Relaxed point defects in Pb3O4 (P42/mbc)

Each is one defect in a periodic cell, named by the atoms that it adds and removes. Nearby atoms may have rearranged, and its site needn't be the most stable one. Unless it was free, the lattice is the bulk crystal's, which may come from another functional.

One interstitial Fe atom (FeO32Pb24), loosely relaxed in r2SCAN:
57
Lattice="0 8.9015 -6.6309 8.9015 0 -6.6309 -8.9015 0 -6.6309" pbc="T T T"
O -3.074 8.025 -16.796
Pb 1.487 7.566 -16.74
Pb 0.061 4.412 -14.956
O -1.38 6.03 -14.959
O 2.819 7.46 -14.938
Pb -4.438 8.641 -14.875
Pb 1.297 1.429 -13.305
O -0.829 3.194 -13.336
Pb 3.187 6.034 -13.272
Pb -0.68 7.352 -13.282
O 5.181 7.677 -13.284
O 0.9 5.521 -13.247
O -2.612 8.659 -12.935
O 7.154 5.678 -11.723
O -1.448 6.001 -11.669
O -5.86 7.308 -11.72
O -2.917 1.535 -11.605
O 1.415 2.792 -11.557
Pb -0.064 4.339 -11.625
O 2.822 7.44 -11.622
Pb -3.02 5.818 -10.075
Pb -1.457 1.189 -9.998
Pb -5.867 3.089 -10.021
Pb 2.924 3.197 -9.965
O -1.329 3.521 -10.047
O -7.733 5.262 -10.045
O 3.258 0.876 -9.927
O 7.705 3.528 -9.864
O 1.074 5.164 -9.95
Pb 5.911 5.747 -9.877
Pb 1.373 7.448 -9.879
O -3.168 8.131 -9.85
Pb 4.426 0.035 -8.29
O 5.964 1.558 -8.272
O 1.516 2.921 -8.27
O -7.27 2.951 -8.28
Pb -0.192 4.273 -8.315
O -1.678 5.847 -8.286
O 2.816 6.947 -8.342
O -2.715 1.764 -8.106
Pb -3.956 3.187 -6.799
Pb 1.392 1.383 -6.652
O 3.688 1.269 -6.614
O -0.83 2.937 -6.602
Pb 5.741 3.02 -6.613
O 0.664 5.496 -6.62
Pb 2.921 5.622 -6.629
Pb -1.4 7.278 -6.599
Fe -1.949 1.423 -6.466
O -5.341 1.461 -6.523
Pb -4.417 0.051 -4.962
O -2.904 1.914 -5.036
Pb -0.11 4.287 -4.963
Pb 4.441 0.003 -4.945
O 1.477 2.824 -4.943
O 3.297 0.834 -3.307
Pb -1.462 1.22 -3.208

One interstitial Fe atom (FeO32Pb24, charge -2), loosely relaxed in r2SCAN:
57
Lattice="0 8.9015 -6.6309 8.9015 0 -6.6309 -8.9015 0 -6.6309" pbc="T T T"
Pb 1.387 7.446 -16.663
O -3.117 8.108 -16.678
Pb -0.06 4.338 -14.933
O -1.368 6.069 -14.887
O 2.852 7.41 -14.928
Pb -4.511 8.791 -14.856
Pb 4.472 8.896 -14.949
Pb 1.286 1.407 -13.267
O -0.866 3.158 -13.269
O 0.972 5.349 -13.269
Pb 3.221 6.035 -13.258
Pb -0.504 7.362 -13.267
O 5.189 7.659 -13.264
O -2.402 8.618 -13.251
O 7.125 5.815 -11.65
O -1.376 6.071 -11.656
Pb -4.524 8.82 -11.667
O -2.875 1.508 -11.629
Pb -0.066 4.34 -11.603
O -6.047 7.055 -11.573
O 2.838 7.429 -11.609
Pb 4.471 8.895 -11.572
O 1.246 2.651 -11.391
O -1.415 3.584 -10.111
Pb -2.994 5.833 -10.091
Pb -1.443 1.27 -10.001
Pb 2.959 3.126 -10.029
O -7.815 5.176 -9.959
O 1.094 5.191 -9.964
O 3.26 0.875 -9.863
Pb -5.949 3.111 -9.889
Pb 1.377 7.457 -9.87
O -3.124 8.131 -9.865
O 7.499 3.575 -9.801
Pb 5.901 5.81 -9.801
O -7.648 2.654 -8.507
O 6.029 1.508 -8.265
Pb -0.176 4.27 -8.303
O -1.725 5.902 -8.278
O 2.831 7.05 -8.315
O 1.737 3.02 -8.21
O -2.757 1.913 -8.127
Pb 1.538 1.438 -6.667
O 3.815 1.261 -6.625
Fe -1.911 1.379 -6.639
O -5.436 1.82 -6.642
O -0.692 2.66 -6.636
Pb 5.703 2.974 -6.632
Pb -3.883 3.316 -6.646
O 0.621 5.608 -6.603
Pb 2.855 5.583 -6.628
Pb -1.345 7.299 -6.608
O -2.753 1.939 -5.152
O 1.682 2.958 -5.047
Pb -0.183 4.242 -4.97
O 3.274 0.863 -3.374
Pb -1.455 1.251 -3.274

One interstitial Fe atom (FeO32Pb24, charge -4, atomic moments summing to 3.8 μB), loosely relaxed in r2SCAN:
57
Lattice="0 8.9015 -6.6309 8.9015 0 -6.6309 -8.9015 0 -6.6309" pbc="T T T"
O -2.596 7.973 -17.124
Pb 1.39 7.579 -16.439
Pb 0.216 4.494 -14.851
O -1.272 6.122 -14.866
Pb -4.348 8.527 -14.894
O 2.882 7.596 -14.715
O 5.365 7.891 -13.416
Pb 3.547 5.979 -13.343
O -0.816 3.445 -13.239
O 1.138 5.611 -13.22
Pb -1.174 7.551 -13.12
O -3.369 7.507 -12.783
O 6.792 5.506 -11.735
Fe 7.543 7.216 -11.696
O -2.768 1.66 -11.62
O 1.681 2.903 -11.589
Pb 0.224 4.481 -11.589
O 3.447 7.186 -11.452
O -1.164 6.161 -11.376
O -5.939 7.514 -11.408
Pb -3.183 5.692 -10.442
Pb 1.561 7.682 -10.273
Pb -6.021 2.9 -10.108
O 1.527 5.354 -10.095
O 3.365 1.033 -9.959
O -1.072 3.648 -10.046
Pb -1.286 1.365 -9.919
Pb 3.043 3.415 -9.919
O 7.704 3.716 -9.768
O -3.302 8.001 -9.781
O -7.455 5.312 -9.749
Pb 5.965 5.589 -9.68
O -2.876 1.403 -8.428
O -2.483 5.595 -8.373
Pb 4.352 0.239 -8.263
O -7.353 2.747 -8.325
Pb -0.086 4.585 -8.278
O 6.05 1.605 -8.243
O 1.674 3.053 -8.244
O 2.096 7.875 -8.098
Pb -1.603 7.526 -7.921
O -0.814 2.878 -6.859
Pb 1.166 1.44 -6.81
Pb -3.057 2.915 -6.811
O -5.179 1.042 -6.615
Pb -7.452 1.239 -6.621
Pb 5.792 3.096 -6.629
O 3.68 1.346 -6.509
Pb 2.242 6.356 -6.542
O 0.307 7.244 -5.755
Pb 4.674 0.064 -4.988
Pb 0.012 4.341 -5.044
Pb -4.318 0.05 -4.886
O -2.77 1.55 -4.944
O 1.153 2.308 -4.722
O 3.36 0.693 -3.422
Pb -1.267 1.469 -3.301

One interstitial Fe atom (FeO32Pb24, charge -3, atomic moments summing to 1.1 μB), loosely relaxed in r2SCAN:
57
Lattice="0 8.9015 -6.6309 8.9015 0 -6.6309 -8.9015 0 -6.6309" pbc="T T T"
O -3.2 7.919 -16.711
Pb 1.525 7.356 -16.616
O 3.072 7.148 -14.971
Pb -0.022 4.437 -14.938
O -1.377 6.161 -14.906
Pb -4.413 8.535 -14.786
Pb 4.449 8.872 -14.834
O -0.889 3.231 -13.253
O 0.987 5.424 -13.303
Pb -0.635 7.463 -13.226
O 5.172 7.65 -13.184
Pb 3.294 5.927 -13.12
Pb 7.528 7.25 -12.971
O -2.55 8.721 -12.968
O 6.802 5.556 -11.749
O 2.745 7.492 -11.708
O -2.945 1.533 -11.555
Pb -0.049 4.355 -11.641
O -1.389 6.091 -11.645
O -5.906 7.345 -11.62
O 1.339 2.669 -11.463
Pb 4.423 8.886 -11.496
O 1.261 5.223 -10.198
Pb -1.306 1.31 -10.126
Pb -6.165 2.945 -10.085
O -1.338 3.584 -10.085
Pb 2.968 3.234 -10
O -7.749 5.066 -10.016
Pb -2.984 6.011 -10.047
Pb 1.432 7.525 -9.876
O -3.172 8.261 -9.87
Pb 5.843 5.635 -9.741
O 7.409 3.584 -9.551
O 3.056 0.941 -9.497
O -7.696 2.662 -8.502
O -2.732 1.47 -8.416
Pb -0.036 4.563 -8.352
O -1.578 6.25 -8.335
O 2.787 6.787 -8.334
O 5.989 1.471 -8.108
O 1.951 3.378 -8.043
Pb -3.827 3.296 -7.655
O -0.8 2.769 -7.07
Pb 1.476 1.452 -7.015
O -5.305 1.937 -6.917
Pb -7.456 1.413 -6.691
Fe -1.996 1.503 -6.659
Pb 5.67 2.988 -6.57
O 3.71 1.244 -6.503
Pb 2.787 5.595 -6.485
O 0.552 5.641 -6.378
O -2.085 2.054 -4.979
O 1.301 2.422 -4.983
Pb -0.463 3.96 -4.997
Pb -4.559 0.304 -4.895
O 3.225 0.664 -3.204
Pb -1.319 1.206 -3.001

One interstitial Fe atom (FeO32Pb24, charge -1, atomic moments summing to 2.9 μB), loosely relaxed in r2SCAN:
57
Lattice="0 8.9015 -6.6309 8.9015 0 -6.6309 -8.9015 0 -6.6309" pbc="T T T"
O -2.789 7.992 -16.939
Pb 1.594 7.573 -16.564
Pb 0.191 4.545 -14.963
O -1.171 6.243 -14.969
O 3.07 7.113 -14.911
Pb -4.386 8.369 -14.778
Pb 4.382 8.887 -14.781
O -0.792 3.269 -13.395
Pb -3.122 3.1 -13.21
O 1.015 5.539 -13.164
O 5.223 7.676 -13.207
Pb -0.708 7.388 -13.084
Pb 3.43 5.918 -13.036
O -2.755 8.72 -12.833
O -2.696 1.48 -11.781
O 6.852 5.468 -11.746
O -1.49 5.876 -11.667
O 1.509 2.693 -11.595
Pb 0.013 4.263 -11.637
O -5.875 7.533 -11.64
O 3.086 7.367 -11.328
Pb -6.277 3.367 -10.563
O -7.85 5.078 -10.282
Pb -1.223 1 -10.19
O -1.157 3.428 -10.007
O 1.159 5.201 -9.996
Pb -3.048 6.011 -10.022
Pb 1.259 7.477 -10.004
Pb 2.926 3.102 -9.856
O -5.121 1.115 -9.734
Pb 5.984 5.765 -9.713
O -3.138 8.237 -9.736
O 7.591 3.633 -9.578
O 2.728 0.835 -9.253
O -7.103 3.089 -8.415
Pb -0.155 4.409 -8.354
O -1.529 6.045 -8.373
O -2.53 1.248 -8.347
O 5.639 1.746 -8.34
Pb -4.22 2.761 -8.27
O 2.214 7.42 -8.062
O 1.624 3.236 -8.049
O -5.238 1.296 -6.971
Pb 1.357 1.306 -6.979
O -1.136 3.026 -6.957
Pb -7.499 1.421 -6.897
Fe -2.059 1.447 -6.583
O 0.421 5.39 -6.459
Pb 2.653 5.9 -6.55
O 3.566 1.179 -6.397
Pb -1.347 7.185 -6.389
O 0.975 2.438 -4.954
Pb -0.595 3.92 -4.991
O -2 1.963 -4.869
Pb 4.575 0.057 -4.828
Pb -4.5 0.504 -4.805
Pb -1.42 1.223 -2.843

One interstitial Fe atom (FeO32Pb24, charge +1, atomic moments summing to 4.7 μB), loosely relaxed in r2SCAN:
57
Lattice="0 8.9015 -6.6309 8.9015 0 -6.6309 -8.9015 0 -6.6309" pbc="T T T"
Pb 1.529 7.545 -16.731
O -3.228 8.031 -16.61
O -1.413 6.062 -14.969
Pb 0.005 4.409 -14.931
O 2.812 7.417 -14.913
Pb 4.443 8.856 -14.928
Pb 1.195 1.401 -13.284
O -0.861 3.234 -13.281
O 0.795 5.618 -13.252
O 5.214 7.61 -13.256
O -3.076 8.405 -13.269
Pb 3.03 5.975 -13.242
Pb -0.903 7.407 -13.242
O 7.02 5.607 -11.806
O -2.901 1.462 -11.642
O 1.487 2.844 -11.61
Pb -0.025 4.383 -11.604
O -1.492 5.992 -11.605
O -5.695 7.166 -11.579
O 2.779 7.469 -11.631
Pb 4.438 8.871 -11.592
Pb -3.098 5.743 -10.123
Pb -1.433 1.227 -10.018
Pb 3.015 3.117 -10.024
O -1.21 3.539 -9.99
O -7.695 5.24 -9.975
O 1.184 5.264 -9.965
O 3.243 0.802 -9.949
Pb -5.9 3.117 -9.931
O 7.684 3.552 -9.878
O -3.215 8.031 -9.925
Pb 5.834 5.739 -9.76
Pb 1.513 7.571 -9.804
O -2.944 1.67 -8.401
Pb -4.438 0.03 -8.297
O -7.352 2.905 -8.26
O 1.623 2.899 -8.269
Pb 0.018 4.333 -8.342
O 3.18 7.168 -8.319
O 6 1.447 -8.242
O -1.848 5.634 -8.099
Pb 1.416 1.343 -6.673
O -0.976 3.034 -6.655
Pb -3.078 4.216 -6.667
O -5.445 1.001 -6.622
O 3.677 1.201 -6.63
Fe -2.219 1.516 -6.634
Pb 5.724 2.948 -6.637
O 0.757 5.57 -6.629
Pb 3.071 5.7 -6.638
Pb -1.409 7.311 -6.618
Pb -4.429 0.035 -4.962
O 1.531 2.796 -4.975
O -2.925 1.669 -4.86
Pb -0.007 4.305 -4.937
O 3.233 0.801 -3.297
Pb -1.425 1.237 -3.229

One interstitial Fe atom (FeO32Pb24, charge +3, atomic moments summing to 2.9 μB), loosely relaxed in r2SCAN:
57
Lattice="0 8.9015 -6.6309 8.9015 0 -6.6309 -8.9015 0 -6.6309" pbc="T T T"
Pb 1.564 7.528 -16.769
O -3.22 8.07 -16.578
O -1.411 6.05 -14.964
Pb -0.002 4.412 -14.937
O 2.821 7.456 -14.926
Pb 4.456 8.868 -14.923
Pb 1.194 1.443 -13.285
O -0.844 3.223 -13.284
O 0.786 5.625 -13.252
O 5.226 7.608 -13.252
O -2.999 8.612 -13.268
Pb 3.021 6.016 -13.238
Pb -0.837 7.38 -13.246
O 7.034 5.564 -11.807
O -2.9 1.459 -11.64
O 1.485 2.878 -11.602
Pb -0.037 4.386 -11.602
O -1.499 5.978 -11.624
O -5.605 7.14 -11.596
O 2.78 7.519 -11.622
Pb 4.449 8.888 -11.595
Pb -1.368 1.192 -10.079
Pb -3.114 5.761 -10.146
O 3.276 0.831 -9.967
Pb -5.952 3.162 -9.977
Pb 2.961 3.161 -9.975
O -1.223 3.516 -9.992
O -7.741 5.223 -10.034
O -3.206 8.068 -9.957
O 7.676 3.524 -9.877
O 1.138 5.253 -9.914
Pb 1.545 7.56 -9.768
Pb 5.821 5.756 -9.744
O -2.8 1.638 -8.359
Pb -0.052 4.299 -8.352
Pb -4.44 0.049 -8.307
O 1.504 2.872 -8.266
O -7.341 2.951 -8.259
O 3.265 7.15 -8.301
O 6.013 1.428 -8.238
O -1.839 5.597 -8.101
Pb 1.409 1.294 -6.667
Pb -3.13 4.27 -6.672
O -5.405 1.01 -6.619
O 3.674 1.214 -6.632
Fe -2.278 1.492 -6.634
Pb 5.729 2.942 -6.642
O -1.139 2.988 -6.647
O 0.679 5.463 -6.624
Pb 3.042 5.667 -6.639
Pb -1.387 7.298 -6.617
O 1.411 2.766 -4.967
Pb -4.431 0.051 -4.948
O -2.778 1.63 -4.903
Pb -0.08 4.264 -4.929
O 3.263 0.833 -3.274
Pb -1.357 1.194 -3.174

One interstitial C atom (CO32Pb24, charge +2), loosely relaxed in r2SCAN:
57
Lattice="0 8.9015 -6.6309 8.9015 0 -6.6309 -8.9015 0 -6.6309" pbc="T T T"
O -3.25 7.95 -16.665
Pb 1.523 7.438 -16.553
O -1.407 6.033 -15.03
Pb -4.468 8.61 -15.049
Pb -0.045 4.401 -14.894
O 2.962 7.213 -14.869
Pb 4.409 8.857 -14.921
O -3.656 7.574 -13.438
O -0.849 3.076 -13.276
Pb -5.764 5.806 -13.254
Pb 0.891 1.533 -13.226
Pb -1.336 7.337 -13.169
O 5.268 7.683 -13.247
O 0.663 5.558 -13.147
Pb 2.932 5.918 -13.052
Pb 7.567 7.449 -13.118
O -1.964 5.638 -11.754
O 7.071 5.686 -11.758
O 2.756 7.581 -11.604
O -2.92 1.54 -11.533
Pb -0.247 4.409 -11.506
O 1.169 2.751 -11.384
O -5.705 6.938 -11.32
Pb -1.208 1.291 -10.063
Pb -3.394 5.966 -10.069
O -3.328 8.263 -10.127
Pb 2.916 3.023 -9.97
O 0.96 5.499 -10.012
Pb -5.973 3.134 -9.917
O 7.614 3.574 -9.931
O -7.71 5.111 -9.923
Pb 1.345 7.823 -9.92
Pb 5.879 5.579 -9.819
O -1.199 3.528 -9.74
O 2.96 0.784 -9.649
O 5.966 1.458 -8.312
Pb 0.086 4.61 -8.268
O -7.378 2.919 -8.173
O 1.703 3.211 -8.129
O -1.711 5.935 -8.121
O 2.668 7.455 -8.136
O -1.657 0.895 -7.645
O -3.755 1.677 -7.571
C -2.614 1.367 -6.945
Pb 1.337 1.44 -6.756
Pb -2.915 4.418 -6.815
O -0.902 3.454 -6.706
O 3.667 1.241 -6.61
Pb 5.635 2.925 -6.635
O 0.797 5.721 -6.468
O -2.583 1.511 -5.672
Pb -4.833 0.079 -5.092
Pb 4.454 0.021 -4.985
O 1.389 2.707 -4.883
Pb -0.003 4.339 -4.941
Pb -1.539 1.21 -3.389
O 3.286 0.786 -3.226

One interstitial C atom (CO32Pb24, charge +4), loosely relaxed in r2SCAN:
57
Lattice="0 8.9015 -6.6309 8.9015 0 -6.6309 -8.9015 0 -6.6309" pbc="T T T"
Pb 1.478 7.603 -16.635
O -3.154 8.129 -16.457
Pb 4.564 8.846 -14.955
Pb -0.024 4.441 -14.917
O -1.512 5.973 -14.943
O 2.901 7.498 -14.912
Pb -4.486 8.829 -14.871
Pb 1.271 1.487 -13.295
O -0.791 3.192 -13.292
Pb -5.67 5.809 -13.278
O 5.4 7.55 -13.259
O -3.654 7.589 -13.281
O 0.669 5.735 -13.243
Pb 2.87 6.033 -13.228
Pb -1.258 7.416 -13.247
O 7.225 5.774 -11.766
O -2.727 1.373 -11.669
O -1.608 5.882 -11.652
Pb -4.481 8.815 -11.663
O 1.449 2.879 -11.565
Pb -0.063 4.406 -11.618
O -5.921 7.22 -11.574
O 2.861 7.575 -11.623
Pb 4.564 8.875 -11.571
Pb -3.082 5.757 -10.085
O -3.144 8.12 -10.09
O 3.404 0.848 -10.007
Pb -1.268 1.258 -9.986
Pb 2.955 3.132 -9.954
Pb -5.929 3.175 -9.978
O 7.658 3.576 -9.951
O 1.134 5.301 -9.983
O -1.263 3.57 -9.925
O -7.74 5.293 -9.95
Pb 1.45 7.609 -9.895
Pb 5.844 5.766 -9.801
Pb 0.029 4.369 -8.38
O 1.372 2.738 -8.346
O -7.347 2.985 -8.282
O 2.955 7.245 -8.328
O 6.163 1.354 -8.242
O -1.659 5.794 -8.137
O -2.476 1.41 -7.759
O -5.259 1.119 -6.623
Pb 1.481 1.231 -6.637
O 3.767 1.173 -6.638
C -2.118 1.911 -6.63
Pb 5.779 2.889 -6.649
O -1.356 3.011 -6.632
Pb -3.087 4.806 -6.648
O 0.765 5.379 -6.635
Pb -1.196 7.509 -6.622
O -2.482 1.418 -5.497
O 1.359 2.722 -4.918
Pb 0.023 4.361 -4.896
Pb -1.276 1.261 -3.284
O 3.422 0.891 -3.246

One interstitial C atom (CO32Pb24), loosely relaxed in r2SCAN:
57
Lattice="0 8.9015 -6.6309 8.9015 0 -6.6309 -8.9015 0 -6.6309" pbc="T T T"
Pb 1.233 7.581 -16.681
O -3.16 8.009 -16.738
O -1.453 5.994 -14.981
Pb -4.287 8.659 -14.99
Pb 0.032 4.402 -14.927
O 2.653 7.686 -14.943
O -0.868 2.944 -13.602
Pb 3.016 5.941 -13.401
Pb -3.095 3.095 -13.26
O 0.775 5.631 -13.277
O 5.305 7.815 -13.341
O -3.609 7.492 -13.217
Pb -5.679 5.891 -13.072
Pb -1.224 7.24 -13.118
O -1.694 5.632 -11.666
O 7.44 5.972 -11.651
O -6.1 7.538 -11.662
Pb -4.416 8.858 -11.732
O -3.029 1.6 -11.581
Pb 0.005 4.131 -11.566
O 2.925 7.315 -11.624
Pb 4.413 8.893 -11.63
C 2.404 2.102 -11.474
O 2.819 3.315 -11.452
O 2.811 1.275 -10.564
Pb -1.449 1.334 -9.98
Pb -5.834 3.062 -9.989
O 7.695 3.63 -9.968
O -7.665 5.296 -9.959
Pb 5.991 5.678 -10.016
Pb -2.984 5.574 -9.875
Pb 1.529 7.496 -9.859
O -3.489 8.149 -9.938
O 1.331 5.213 -9.719
O -1.598 3.603 -9.547
Pb 3.114 3.841 -9.188
O 5.591 1.761 -8.487
O -1.424 6.142 -8.367
O 3.156 7.068 -8.374
Pb 4.336 0.064 -8.257
O 1.354 2.808 -8.307
O -7.168 3.048 -8.2
Pb -0.101 4.434 -8.223
O -2.665 1.153 -8.142
O -5.188 1.024 -6.85
Pb -7.549 1.267 -6.91
Pb -3.178 2.873 -6.804
O 3.473 1.195 -6.602
Pb 1.127 1.37 -6.598
O -0.876 3.226 -6.554
O 0.883 5.59 -6.607
Pb -1.28 7.502 -6.622
O -2.996 1.541 -5.009
Pb 0.036 4.413 -4.966
O 1.468 2.808 -4.893
O 3.305 0.735 -3.251
Pb -1.607 1.349 -3.265

One interstitial C atom (CO32Pb24, charge -2), loosely relaxed in r2SCAN:
57
Lattice="0 8.9015 -6.6309 8.9015 0 -6.6309 -8.9015 0 -6.6309" pbc="T T T"
Pb 1.461 7.506 -16.576
O -3.241 7.956 -16.615
Pb -4.393 8.802 -14.951
Pb -0.026 4.397 -14.878
O -1.471 5.97 -14.906
Pb 4.387 8.845 -14.901
O 2.821 7.365 -14.817
O -0.846 2.904 -13.505
O -3.648 7.393 -13.503
O 0.884 5.49 -13.264
Pb -5.756 5.912 -13.272
O 5.323 7.722 -13.29
Pb 3.145 5.844 -13.21
Pb -1.397 7.296 -13.129
Pb 7.638 7.385 -13.05
O 2.701 3.091 -12.054
O 7.2 5.728 -11.655
O -1.646 5.701 -11.617
Pb 4.497 8.856 -11.594
O -2.826 1.472 -11.544
Pb 0.073 4.179 -11.472
O 2.974 7.305 -11.519
O -5.866 6.911 -11.339
Pb -5.88 3.162 -9.897
O 7.609 3.691 -9.912
O -7.716 5.215 -9.86
Pb 5.907 5.602 -9.859
Pb 1.388 7.602 -9.941
O -3.285 8.153 -9.939
Pb -1.424 1.361 -9.755
Pb -2.952 5.756 -9.806
O 3.032 0.807 -9.735
O 1.303 5.397 -9.744
Pb 3.39 2.994 -9.61
O -1.466 3.599 -9.428
O -7.695 2.673 -8.759
O 5.612 1.763 -8.435
O -1.33 6.21 -8.296
O 1.563 2.935 -8.243
Pb 0.067 4.517 -8.2
O -2.84 1.305 -8.041
O 2.668 7.748 -8.006
Pb -8.207 1.136 -7.283
O -5.35 2.05 -7.188
Pb -3.043 3.19 -6.693
O 3.638 1.17 -6.554
Pb 1.287 1.48 -6.602
Pb 5.775 2.972 -6.523
O -0.695 3.178 -6.539
O 0.778 5.704 -6.473
C -6.289 2.198 -6.33
O 1.72 3.035 -5.07
Pb -4.637 0.001 -5.014
O -3.162 2.004 -4.854
Pb 0.027 4.384 -4.889
Pb -1.708 1.388 -3.386
O 3.388 0.851 -3.319

One interstitial C atom (CO32Pb24, charge -1, atomic moments summing to 0.9 μB), loosely relaxed in r2SCAN:
57
Lattice="0 8.9015 -6.6309 8.9015 0 -6.6309 -8.9015 0 -6.6309" pbc="T T T"
Pb 1.179 7.569 -16.678
O -3.164 7.983 -16.728
O -1.387 6.052 -14.998
Pb -4.281 8.651 -14.989
Pb 0.049 4.411 -14.922
O 2.401 7.641 -14.828
O -0.819 2.948 -13.59
Pb 3.004 5.929 -13.402
O 5.259 7.808 -13.384
Pb -3.082 3.056 -13.227
O 0.757 5.564 -13.206
O -3.589 7.488 -13.227
Pb 7.542 7.534 -13.248
Pb -5.666 5.881 -13.063
Pb -1.213 7.23 -13.079
C 2.397 2.258 -11.66
O -1.723 5.59 -11.672
O 7.377 5.95 -11.678
Pb -4.381 8.858 -11.717
O -2.936 1.529 -11.586
O 2.809 3.477 -11.638
O 2.958 7.263 -11.585
O -6.029 7.502 -11.571
Pb 4.433 8.87 -11.643
Pb -0.033 4.091 -11.547
O 2.765 1.472 -10.707
Pb -5.822 3.048 -10.047
O -7.682 5.303 -9.97
Pb 5.997 5.657 -9.978
O -3.276 8.117 -10.043
Pb -1.414 1.341 -9.927
O 7.685 3.665 -9.943
Pb -2.993 5.66 -9.854
Pb 1.529 7.446 -9.859
O 1.344 5.169 -9.706
O -1.629 3.589 -9.47
Pb 3.117 3.711 -9.259
O 5.684 1.8 -8.446
O -1.374 6.174 -8.38
Pb 4.232 0.096 -8.337
O 1.351 2.768 -8.278
O -7.147 3.053 -8.259
O 3.135 7.08 -8.341
Pb -0.089 4.425 -8.209
O -2.648 1.124 -8.106
Pb -7.558 1.289 -6.977
O -5.186 0.993 -6.844
Pb -3.186 2.884 -6.829
Pb 1.174 1.324 -6.557
O 0.908 5.556 -6.584
O 3.483 1.258 -6.479
O -0.905 3.241 -6.545
O -3.039 1.615 -4.978
Pb 0.005 4.411 -4.962
O 1.415 2.788 -4.852
O 3.328 0.736 -3.253
Pb -1.611 1.338 -3.261

One interstitial C atom (CO32Pb24, charge +1, atomic moments summing to 0.9 μB), loosely relaxed in r2SCAN:
57
Lattice="0 8.9015 -6.6309 8.9015 0 -6.6309 -8.9015 0 -6.6309" pbc="T T T"
Pb 1.494 7.525 -16.552
O -3.271 8.064 -16.609
O -1.453 6.047 -14.984
Pb -4.572 8.793 -14.954
Pb -0.077 4.421 -14.902
O 2.93 7.231 -14.875
Pb 4.404 8.849 -14.922
O -3.704 7.47 -13.362
Pb 0.936 1.534 -13.265
O -0.849 3.026 -13.302
Pb -5.737 5.84 -13.27
O 5.282 7.7 -13.254
O 0.625 5.529 -13.135
Pb 2.883 5.869 -13.109
Pb -1.421 7.322 -13.08
O -1.999 5.527 -11.712
O 7.14 5.821 -11.691
O 2.791 7.471 -11.603
O -2.981 1.556 -11.542
O 1.254 2.76 -11.458
Pb -0.256 4.332 -11.508
O -5.808 7.047 -11.376
Pb -1.286 1.176 -10.077
O -3.304 8.196 -10.084
Pb -5.98 3.132 -9.965
O 0.936 5.406 -10.01
Pb -3.388 5.903 -10.02
Pb 1.338 7.734 -9.95
Pb 2.917 3.011 -9.939
O 7.629 3.58 -9.942
O -7.733 5.178 -9.904
Pb 5.831 5.757 -9.8
O -1.178 3.43 -9.749
O 2.946 0.772 -9.645
O 5.903 1.505 -8.369
Pb 0.041 4.534 -8.265
O 2.699 7.311 -8.269
O -7.382 2.947 -8.2
O 1.641 3.122 -8.134
O -1.775 5.86 -8.137
O -1.515 0.811 -7.669
O -3.348 2.07 -7.54
C -2.381 1.434 -6.946
Pb 1.325 1.409 -6.698
Pb -2.97 4.421 -6.686
O 3.648 1.225 -6.619
Pb 5.61 2.931 -6.644
O -0.951 3.475 -6.637
Pb -1.314 7.444 -6.573
O 0.762 5.728 -6.535
O -2.381 1.325 -5.653
Pb -4.731 0.086 -5.079
Pb 4.42 0.002 -4.977
O 1.381 2.789 -4.912
Pb -0.001 4.423 -4.931
O 3.112 0.822 -3.386
Pb -1.477 1.246 -3.342

One interstitial C atom (CO32Pb24, charge +3, atomic moments summing to 0.8 μB), loosely relaxed in r2SCAN:
57
Lattice="0 8.9015 -6.6309 8.9015 0 -6.6309 -8.9015 0 -6.6309" pbc="T T T"
Pb 1.429 7.522 -16.593
O -3.222 8.03 -16.619
Pb -4.527 8.641 -15.058
O -1.4 6.08 -15.003
Pb -0.032 4.446 -14.891
O 2.83 7.417 -14.864
Pb 4.439 8.862 -14.944
O -3.683 7.63 -13.399
Pb 0.907 1.543 -13.265
O -0.832 3.088 -13.296
O 5.267 7.658 -13.274
Pb 2.937 5.957 -13.18
O 0.653 5.61 -13.135
Pb -1.278 7.354 -13.142
O -1.888 5.669 -11.71
O 7.131 5.761 -11.728
O -2.914 1.513 -11.588
O 2.853 7.47 -11.561
Pb -4.652 8.793 -11.641
Pb -0.212 4.385 -11.518
O 1.188 2.742 -11.415
O -5.854 6.996 -11.416
O -3.271 8.108 -10.058
Pb -1.282 1.265 -10.048
Pb 2.914 3.114 -10.018
O 0.999 5.396 -9.975
Pb -3.24 5.784 -9.975
Pb 1.337 7.717 -9.967
O 3.146 0.826 -9.884
Pb -5.937 3.135 -9.909
O 7.637 3.615 -9.925
O -7.71 5.211 -9.913
O -1.263 3.528 -9.774
Pb 5.896 5.657 -9.806
O 5.987 1.456 -8.346
Pb 0.043 4.494 -8.264
O -7.379 2.96 -8.192
O 1.646 3.076 -8.186
O 2.663 7.433 -8.168
O -1.744 5.842 -8.101
O -1.769 0.956 -7.576
O -3.897 1.67 -7.462
C -2.736 1.373 -6.874
Pb 1.331 1.416 -6.694
Pb 5.649 2.925 -6.667
Pb 3.09 5.778 -6.666
O 3.666 1.224 -6.648
O -0.918 3.424 -6.621
Pb -2.921 4.412 -6.644
Pb -1.328 7.457 -6.563
O 0.793 5.687 -6.541
O -2.713 1.474 -5.579
Pb 4.458 0.005 -5.006
O 1.431 2.768 -4.884
Pb 0.037 4.39 -4.928
Pb -1.462 1.296 -3.38
O 3.261 0.797 -3.272
